Relaxed structures: amorphous Ge46As19Se35

A learned potential made each cell by melting and quenching, and DFT then relaxed it at 0 K.

A cell of the glass, with its volume free (As18Ge45Se34), relaxed in r2SCAN+rVV10:
97
Lattice="13.6046 0 0 0 13.6046 0 0 0 13.6046" pbc="T T T"
Ge 5.472 12.593 0.016
Ge 1.197 0.038 0.059
Se 8.849 3.37 0.124
Ge 5.741 5.108 0.245
Ge 12.874 7.634 0.394
Ge 8.938 13.147 0.355
Ge 5.427 8.814 0.548
Ge 3.864 10.832 0.66
Se 1.579 8.075 0.913
Ge 11.319 12.628 0.938
As 5.42 1.285 1.033
As 7.324 11.555 1.221
Se 1.929 3.405 1.337
Ge 7.939 1.52 1.439
Se 12.625 5.468 1.591
Se 11.428 9.14 1.596
Se 11.861 1.324 1.717
Ge 4.21 3.602 1.66
Ge 10.273 4.1 2.247
As 12.979 10.922 2.176
Se 9.1 6.51 2.262
Ge 6.745 5.64 2.519
Se 5.582 7.799 2.73
Ge 1.265 9.464 2.878
Ge 3.195 10.997 2.969
As 2.245 13.245 3.121
Ge 4.536 0.63 3.221
Ge 10.498 0.604 3.595
Se 8.688 10.174 3.642
Se 8.588 2.218 3.662
Ge 12.991 6.172 3.929
Se 4.622 2.916 3.964
Ge 0.666 2.106 4.151
As 2.876 5.68 4.308
As 6.178 12.852 4.373
Ge 1.361 7.68 4.471
As 5.06 10.679 4.523
Ge 11.922 11.215 4.458
Ge 9.255 6.634 4.696
Ge 9.624 12.138 4.835
Se 0.851 4.525 5.083
Se 7.503 5.125 5.299
Se 11.179 5.34 5.274
Se 12.057 1.274 5.452
Ge 9.576 8.991 5.489
Se 11.994 9.118 5.608
Ge 1.973 13.048 5.596
Ge 13.159 12.685 5.959
Se 1.987 1.718 6.225
As 5.113 0.182 6.433
As 3.781 11.636 6.602
Ge 3.134 6.332 6.743
Se 1.654 8.246 6.756
Se 5.184 7.522 7.379
Ge 6.802 5.728 7.464
Ge 9.194 9.999 7.757
Se 6.878 10.692 7.787
Se 8.985 0.494 7.908
Ge 6.847 13.071 7.959
As 6.138 3.661 8.379
Ge 12.472 12.67 8.372
Se 13.379 4.947 8.455
Se 8.946 6.554 8.461
Ge 2.166 5.044 8.684
Ge 10.078 12.114 8.688
Ge 2.382 12.403 8.921
As 3.292 2.918 9.176
Se 12.866 1.219 9.304
Se 0.349 11.023 9.338
Ge 1.662 1.067 9.707
Se 5.674 0.375 9.846
Se 11.864 8.352 9.751
Ge 9.427 8.665 9.895
Se 10.328 3.519 10.108
Se 2.576 6.783 10.23
Ge 6.127 4.96 10.39
Ge 5.039 7.388 10.354
Ge 8.666 5.289 10.594
Ge 12.455 4.716 10.666
As 3.417 10.942 10.673
As 7.318 10.381 11.025
As 9.529 11.714 11.128
Ge 5.523 12.086 11.247
Ge 3.3 3.38 11.62
As 8.561 0.325 11.665
Ge 11.879 6.931 11.677
Se 2.813 0.982 11.987
Ge 13.358 10.494 11.955
As 5.736 3.329 12.143
Se 13.472 3.278 12.201
Ge 10.557 1.936 12.252
Se 9.624 6.61 12.398
Se 12.572 12.879 12.375
As 2.072 11.371 12.68
Ge 1.671 4.899 12.893
Se 4.425 6.995 12.928
As 7.69 9.613 13.388

A cell of the glass, with its volume free (As20Ge47Se36), relaxed in r2SCAN+rVV10:
103
Lattice="13.8734 0 0 0 13.8734 0 0 0 13.8734" pbc="T T T"
Ge 7.263 1.315 0.543
Ge 11.9 5.466 0.531
Ge 3.142 13.395 0.476
Se 6.928 5.689 0.628
Ge 7.807 7.899 0.601
Se 6.085 9.644 0.801
Se 13.162 3.416 1.293
Ge 11.834 9.541 1.315
Ge 8.63 3.344 1.367
Ge 4.146 8.28 1.404
As 9.051 11.571 1.522
Ge 1.949 9.625 1.799
As 11.529 11.958 1.804
Se 9.944 1.249 2.132
Ge 1.76 3.407 2.086
Ge 9.735 8.267 2.153
Se 1.386 13.845 2.186
As 13.728 8.261 2.278
Se 6.317 0.176 2.413
Ge 12.388 1.55 2.836
Se 2.032 5.89 2.771
Se 10.826 6.098 2.781
Se 5.145 3.391 2.985
Se 5.5 7.306 3.201
Ge 8.507 13.326 3.38
Ge 9.514 4.109 3.729
Ge 4.099 5.433 3.8
Ge 1.902 10.432 4.137
Ge 12.183 11.723 4.225
Ge 1.97 12.874 4.231
Se 9.211 9.1 4.347
Ge 13.456 9.583 4.359
As 1.534 2.508 4.547
Ge 6.712 9.618 4.47
Ge 3.923 2.138 4.637
Se 11.988 3.16 4.736
Se 13.64 13.453 5.148
Se 7.797 5.457 5.181
As 4.2 13.621 5.189
As 8.468 1.56 5.544
Se 3.736 9.698 5.467
As 1.366 4.596 5.775
Se 10.516 11.871 5.9
As 3.691 5.471 6.252
Ge 10.851 1.81 6.392
Ge 12.7 8.505 6.466
As 4.933 3.391 6.553
Ge 7.463 3.566 6.594
Ge 8.904 7.423 6.646
Se 6.904 12.07 6.609
Se 11.492 6.47 6.675
Se 6.462 8.622 6.812
Se 0.963 7.446 6.902
As 2.972 0.267 7.31
Ge 11.854 13.448 7.294
Ge 2.44 9.24 7.396
Ge 7.953 0.098 7.506
Se 0.871 3.185 7.706
As 11.137 3.562 8.117
As 1.424 11.311 8.076
As 12.157 10.042 8.333
Ge 4.294 2.016 8.438
Ge 7.138 10.365 8.393
As 3.748 12.134 8.511
Ge 8.774 3.887 8.689
Se 9.934 9.209 8.799
Se 3.692 7.969 9.007
Se 9.739 13.249 8.96
Se 8.423 6.213 9.063
Ge 10.9 6.903 9.216
Ge 0.025 0.291 9.301
As 6.494 1.15 9.289
Ge 1.168 4.471 9.761
Ge 1.313 7.121 9.761
Ge 12.191 2.163 9.881
As 13.163 8.707 10.187
As 3.245 3.001 10.372
Ge 0.809 10.632 10.373
Ge 10.032 1.205 10.666
As 7.923 2.637 10.655
Ge 4.784 9.482 10.695
As 12.993 12.353 10.814
Ge 1.93 0.92 10.916
As 3.425 12.787 10.862
Se 13.187 3.871 11.229
Ge 5.651 13.71 11.247
Se 5.451 7.272 11.594
Ge 5.148 3.906 11.829
Se 7.197 12.084 11.943
Ge 2.567 9.899 11.975
Ge 8.204 5.532 12.3
Se 1.663 7.609 12.407
Se 9.109 7.854 12.508
Se 10.622 0.051 12.63
Se 11.996 9.939 12.847
Se 5.252 1.52 12.968
Se 1.492 1.058 13.218
Ge 3.813 6.808 13.249
Se 10.105 3.982 13.342
Ge 13.286 11.999 13.27
Se 3.375 4.503 13.442
Ge 8.575 13.223 13.608
Ge 1.811 11.301 13.87

A cell of the glass, with its volume free (As18Ge45Se34), relaxed in r2SCAN+rVV10:
97
Lattice="13.6231 0 0 0 13.6231 0 0 0 13.6231" pbc="T T T"
As 13.142 0.728 0.18
As 5.452 7.687 0.315
Ge 1.398 8.901 0.344
Se 10.613 3.55 0.416
Ge 8.041 13.369 0.503
As 7.385 6.153 0.566
As 1.041 3.273 0.669
Se 12.816 10.165 0.792
Se 9.596 9.876 1.238
Se 10.172 0.044 1.544
As 3.684 6.519 1.653
Ge 0.123 5.363 1.758
As 5.633 10.826 1.849
Se 2.557 10.17 2.023
As 3.195 0.318 2.122
As 0.715 13.491 2.142
As 4.841 4.319 2.21
Ge 2.863 2.805 2.28
Se 6.488 13.049 2.305
Ge 11.4 4.674 2.426
Se 7.858 2.812 2.586
Ge 7.66 9.61 2.599
As 7.843 7.049 2.793
Ge 12.774 11.607 2.899
Ge 9.59 1.394 3.412
Ge 0.568 7.437 3.445
Ge 10.445 6.713 3.659
Ge 4.151 7.807 3.747
Ge 0.925 10.016 3.808
Ge 11.637 2.681 3.929
Ge 0.089 1.372 4.011
Ge 4.81 10.201 4.165
As 1.701 3.133 4.478
Ge 6.09 6.536 4.48
Ge 8.314 10.98 4.567
As 4.906 4.385 4.671
Ge 6.898 2.975 4.763
Se 2.383 6.893 5.005
Ge 8.654 13.426 5.04
Se 12.639 6.602 5.147
Se 2.805 11.367 5.068
Se 10.378 9.923 5.203
Se 6.502 0.773 5.684
Ge 9.209 5.937 5.821
Se 6.377 10.643 5.944
Se 0.352 0.114 6.047
Se 11.685 3.125 6.28
Se 8.563 3.629 6.306
Se 7.26 7.215 6.386
Ge 2.266 1.576 6.489
Ge 13.465 4.71 6.595
Se 10.235 13.504 6.846
As 13.616 9.166 6.999
Ge 2.366 10.013 7.085
Ge 10.574 11.161 7.233
Se 4.149 8.554 7.428
Ge 4.229 0.078 7.613
Ge 1.464 3.463 8.19
Se 9.925 6.422 8.229
Ge 12.255 5.772 8.512
Se 8.737 10.443 8.548
As 12.72 10.994 8.472
Se 3.085 5.244 8.568
Ge 8.044 1.413 8.674
Se 2.801 11.795 8.676
As 0.113 7.705 9.076
Ge 4.869 10.218 9.205
Se 6.669 3.476 9.522
Ge 9.894 8.618 9.474
Se 3.383 1.206 9.739
Se 10.145 2.384 10.186
Se 6.688 6.917 10.25
As 12.178 9.26 10.179
Ge 11.815 4.181 10.397
Se 7.249 13.426 10.434
As 0.34 2.94 10.466
Ge 4.671 2.916 10.729
Se 3.246 8.887 10.738
Ge 3.421 5.078 10.933
As 0.731 11.934 11.171
Ge 8.46 8.081 11.441
Ge 8.366 3.606 11.508
Ge 4.761 7.105 11.637
Se 10.572 11.891 11.653
Se 7.173 10.047 11.87
Ge 1.25 0.65 11.969
Ge 1.291 4.512 12.147
Ge 7.456 1.303 12.256
Ge 2.394 10.568 12.364
Ge 10.974 5.342 12.455
Se 4.42 11.899 12.502
Ge 12.652 12.059 12.916
Se 5.158 2.025 13.008
Se 13.272 6.245 12.975
Ge 8.764 11.279 13.084
Ge 3.355 0.252 13.273
Ge 9.592 7.335 13.539

A cell of the glass, with its volume free (As20Ge47Se36), relaxed in r2SCAN+rVV10:
103
Lattice="13.8399 0 0 0 13.8399 0 0 0 13.8399" pbc="T T T"
As 1.048 13.336 0.327
Ge 9.669 13.314 0.348
Ge 1.702 5.218 0.476
Ge 12.846 11.989 0.547
Ge 6.292 8.929 0.62
Ge 7.445 5.04 0.872
Se 5.027 10.956 0.905
As 9.518 6.409 0.969
Ge 11.5 4.893 1.053
Ge 10.021 1.736 1.245
Se 13.308 8.228 1.16
Se 3.141 7.085 1.254
Se 3.755 1.804 1.357
Ge 7.663 2.574 1.425
Se 0.242 2.143 1.934
Se 9.592 11.816 2.182
Se 2.048 12.178 2.172
Ge 9.631 8.483 2.569
Ge 1.248 4.151 2.745
Ge 11.897 2.058 2.901
Ge 6.384 6.047 2.897
Ge 11.869 11.58 2.913
Ge 3.301 0.191 2.998
Se 7.03 8.417 2.974
Ge 5.688 2.295 3.051
Se 5.694 13.593 3.242
Ge 3.954 6.096 3.407
As 11.241 4.358 3.528
As 13.374 5.433 4.12
Ge 12.655 8.129 4.147
As 3.237 3.832 4.157
Se 12.15 0.057 4.31
Se 7.775 4.914 4.419
Se 3.473 10.514 4.401
Se 8.701 0.441 4.674
Se 10.363 7.516 4.729
Se 2.408 0.916 5.075
As 2.858 7.372 5.211
Se 7.221 11.081 5.249
Ge 0.628 13.155 5.37
Ge 6.582 13.522 5.627
Ge 2.388 5.148 6.151
Ge 5.147 10.085 6.158
Ge 1.916 10.901 6.209
Se 6.077 2.471 6.289
As 0.045 4.306 6.302
Ge 5.136 7.484 6.37
Se 10.762 11.159 6.441
Ge 10.307 0.624 6.454
Se 10.834 3.02 6.477
Ge 6.697 5.007 6.603
As 13.303 8.212 6.587
As 3.908 11.946 7.294
Se 13.721 0.452 7.384
Ge 8.999 4.237 7.509
Ge 8.446 11.058 7.53
Ge 13 6.109 7.735
Se 7.972 8.712 7.689
Ge 11.59 9.382 7.888
Ge 1.191 9.267 8.159
Ge 5.387 1.575 8.359
As 3.619 4.956 8.363
Ge 11.598 12.757 8.37
Se 3.021 1.814 8.489
As 10.608 5.956 8.477
As 6.654 13.252 8.532
Se 4.118 7.315 8.63
Ge 1.867 13.484 8.669
Se 13.151 10.671 9.228
Ge 9.761 8.229 9.262
Se 0.245 3.158 9.641
Ge 4.816 11.858 9.577
Ge 8.42 3.238 9.705
As 0.416 6.972 9.741
Se 9.479 11.425 9.934
Se 9.859 1.327 10.019
Se 6.085 3.034 10.093
Ge 1.744 4.929 10.053
Ge 8.288 13.418 10.408
As 11.246 4.769 10.524
Se 0.458 13.577 10.794
Se 5.93 10.166 10.872
As 7.8 6.671 11.181
Ge 12.487 6.67 11.48
As 4.024 13.24 11.485
As 9.067 4.613 11.636
As 11.35 8.843 11.606
Ge 0.605 2.067 11.923
Se 3.08 2.372 12.009
Se 1.518 9.832 12.086
As 3.008 4.697 12.207
Ge 1.932 12.181 12.2
Ge 5.698 11.822 12.643
As 6.171 5.524 12.672
Ge 9.354 7.786 12.743
Se 11.414 12.879 12.678
Ge 7.619 13.409 12.806
Ge 4.7 7.535 13.049
Se 6.927 1.822 13.064
Ge 13.168 9.803 13.196
Se 11.249 3.003 13.448
Se 8.304 9.785 13.488
Ge 13.316 6.183 13.792

A cell of the glass, with its volume free (As18Ge45Se34), relaxed in r2SCAN+rVV10:
97
Lattice="13.5866 0 0 0 13.5866 0 0 0 13.5866" pbc="T T T"
As 10.509 2.176 0.045
Ge 4.708 0.788 0.195
Ge 7.432 3.845 0.374
Ge 11.729 6.238 0.489
Ge 12.313 3.758 0.763
Ge 2.249 8.192 0.803
Ge 13.307 12.568 0.864
Ge 2.254 12.759 0.901
Se 6.654 5.898 1.212
Ge 1.616 1.592 1.314
As 12.779 10.166 1.285
Ge 7.177 11.495 1.489
Se 2.956 6.072 1.693
Se 3.789 2.615 1.768
Se 6.269 0.272 2.068
As 10.583 10.008 2.318
Se 11.978 0.214 2.441
Ge 7.54 2.417 2.436
Ge 11.167 7.479 2.606
Ge 0.808 8.914 2.707
Se 4.58 9.768 2.977
Se 12.733 3.898 3.086
Ge 0.105 1.712 3.274
Se 9.662 2.381 3.396
Se 2.259 12.817 3.431
Se 9.46 6.219 3.699
Ge 2.392 10.484 3.827
Se 6.056 3.532 4.051
Ge 4.271 1.615 4.155
As 13.033 7.446 4.163
As 11.671 11.116 4.286
Se 7.968 9.629 4.372
Se 5.362 6.759 4.83
Se 2.593 3.39 5.017
Ge 5.709 9.107 4.986
Se 7.58 13.105 5.14
Ge 9.332 7.912 5.377
Ge 11.642 8.997 5.549
Ge 9.844 12.438 5.483
Ge 0.873 1.659 5.636
Ge 9.412 2.641 5.796
As 2.249 10.506 6.221
Ge 7.028 3.406 6.285
As 1.611 8.148 6.438
As 4.751 10.715 6.647
Se 10.664 0.8 6.696
Se 10.788 4.336 6.758
Ge 6.476 5.889 6.766
Ge 12.854 3.093 7.038
Ge 7.117 11.81 7.243
Se 0.842 5.042 7.255
Se 9.543 10.92 7.33
Se 8.355 7.198 7.448
Ge 2.169 0.124 7.531
Se 5.532 2.002 7.519
Se 13.424 12.894 7.469
Ge 3.042 3.526 7.644
Ge 13.063 8.937 7.558
As 4.489 5.814 8.233
Ge 3.085 7.875 8.368
Ge 7.059 0.294 8.746
Se 11.811 7.319 8.783
Ge 12.881 11.024 8.85
As 4.54 9.783 8.922
Ge 10.612 12.101 9.236
Ge 0.05 5.937 9.326
Ge 12.985 2.191 9.409
Se 1.817 1.795 9.482
Ge 3.075 11.821 9.502
As 7.308 9.92 9.945
Se 1.814 7.261 10.304
Se 9.765 10.046 10.412
Se 5.173 13.235 10.379
Ge 5.249 5.85 10.56
Se 7.633 6.091 10.555
Ge 8.968 0.481 10.695
Se 12.682 4.297 10.679
As 8.007 2.813 10.774
Ge 13.567 10.985 11.186
As 11.408 1.128 11.495
Ge 6.479 11.563 11.612
Ge 7.096 8.13 11.721
Se 2.288 11.185 11.762
As 4.196 4.105 11.903
As 4.646 7.836 11.938
As 10.486 7.35 12.274
Ge 6.062 2.564 12.404
Ge 11.995 12.531 12.37
As 9.38 4.026 12.483
Ge 12.488 9.094 12.547
Ge 10.034 10.645 12.776
Se 8.32 12.56 12.863
Se 0.241 7.107 13.103
Se 0.725 3.012 13.224
Ge 4.597 5.896 13.584
As 8.742 8.475 13.558
Se 5.325 10.825 13.551

A cell of the glass, with its volume free (As20Ge47Se36), relaxed in r2SCAN+rVV10:
103
Lattice="13.8534 0 0 0 13.8534 0 0 0 13.8534" pbc="T T T"
Ge 5.28 0.725 0.194
Ge 2.341 3.893 0.167
Ge 10.597 9.069 0.252
As 8.377 8.128 0.77
Se 3.004 6.202 0.859
As 1.933 8.94 0.949
Ge 12.823 5.809 1.028
Se 4.746 12.419 0.979
Ge 12.372 2.39 1.102
Ge 10.196 3.678 1.089
As 1.55 11.393 1.498
Ge 12.951 11.459 1.675
Ge 8.321 2.118 1.838
As 4.28 2.393 1.763
As 0.311 3.956 1.872
Ge 13.723 7.942 1.859
As 8.352 11.87 1.887
Se 10.761 5.65 2.309
As 11.814 9.383 2.364
Se 5.22 9.654 2.504
Se 7.03 6.405 2.769
Ge 9.298 0.105 2.942
Ge 11.673 0.832 3
Ge 6.278 2.646 3.108
Ge 5.832 12.044 3.119
As 2.941 0.886 3.261
Ge 2.941 9.006 3.299
As 8.946 10.093 3.566
Se 12.954 12.836 3.688
Ge 6.919 8.564 3.88
Se 1.835 11.054 3.869
Se 0.326 7.204 4.143
As 3.036 4.495 4.186
Ge 0.437 4.597 4.402
As 6.399 4.723 4.411
As 4.25 13.219 4.677
Ge 6.209 0.858 4.885
Ge 11.706 7.7 4.877
Se 11.82 2.093 5.014
Se 8.581 3.877 5.085
As 8.593 0.079 5.323
As 2.709 2.316 5.289
Ge 3.512 8.08 5.62
Ge 8.452 11.453 5.574
Ge 5.842 8.66 6.056
Se 12.399 9.789 6.173
Ge 3.312 5.706 6.293
Ge 11.538 13.809 6.329
As 6.185 11.07 6.418
Se 11.992 5.693 6.464
Se 9.065 8.199 6.494
As 4.89 2.173 6.552
Se 1.951 9.369 6.923
Ge 10.254 10.314 6.943
Se 0.075 13.48 7.019
Ge 5.401 4.533 7.332
Ge 8.018 4.662 7.279
Ge 9.978 6.223 7.528
Se 1.512 5.199 7.747
Se 3.673 12.479 7.841
Ge 6.88 7.67 8.155
Ge 0.121 7.23 8.378
Ge 4.149 0.871 8.554
Ge 9.825 0.911 8.583
Ge 6.468 10.13 8.714
Se 7.647 13.478 8.768
Se 12.437 3.3 9.038
Se 8.791 3.188 9.051
Se 4.439 7.331 9.063
Ge 3.007 9.199 9.093
Se 10.544 10.897 9.237
Ge 0.385 0.189 9.251
As 2.165 1.904 9.627
Se 4.994 4.15 9.699
Se 10.454 6.691 9.751
As 4.364 11.143 9.751
Ge 8.295 11.34 9.89
Ge 12.609 5.57 9.963
Ge 6.03 1.006 10.169
Ge 12.526 1.456 10.54
Ge 2.98 5.97 10.572
Se 1.425 8.225 10.583
Se 1.155 12.252 10.668
Ge 7.028 3.24 10.89
Se 10.346 0.634 10.965
Se 7.897 7.814 11.059
Ge 2.525 0.235 11.431
As 4.883 13.47 11.864
Se 0.724 4.146 12.076
Se 11.934 8.309 12.324
As 7.912 11.7 12.304
Ge 12.146 5.863 12.466
Se 9.823 4.584 12.631
Ge 13.536 2.081 12.72
Ge 4.318 6.741 12.713
Se 4.806 9.175 12.836
Ge 7.179 9.357 12.767
Ge 8.129 6.371 12.935
Se 6.14 5.204 13.409
Se 1.47 0.718 13.535
Se 7.614 1.197 13.616
Se 11.958 12.625 13.653
Ge 9.901 11.391 13.811
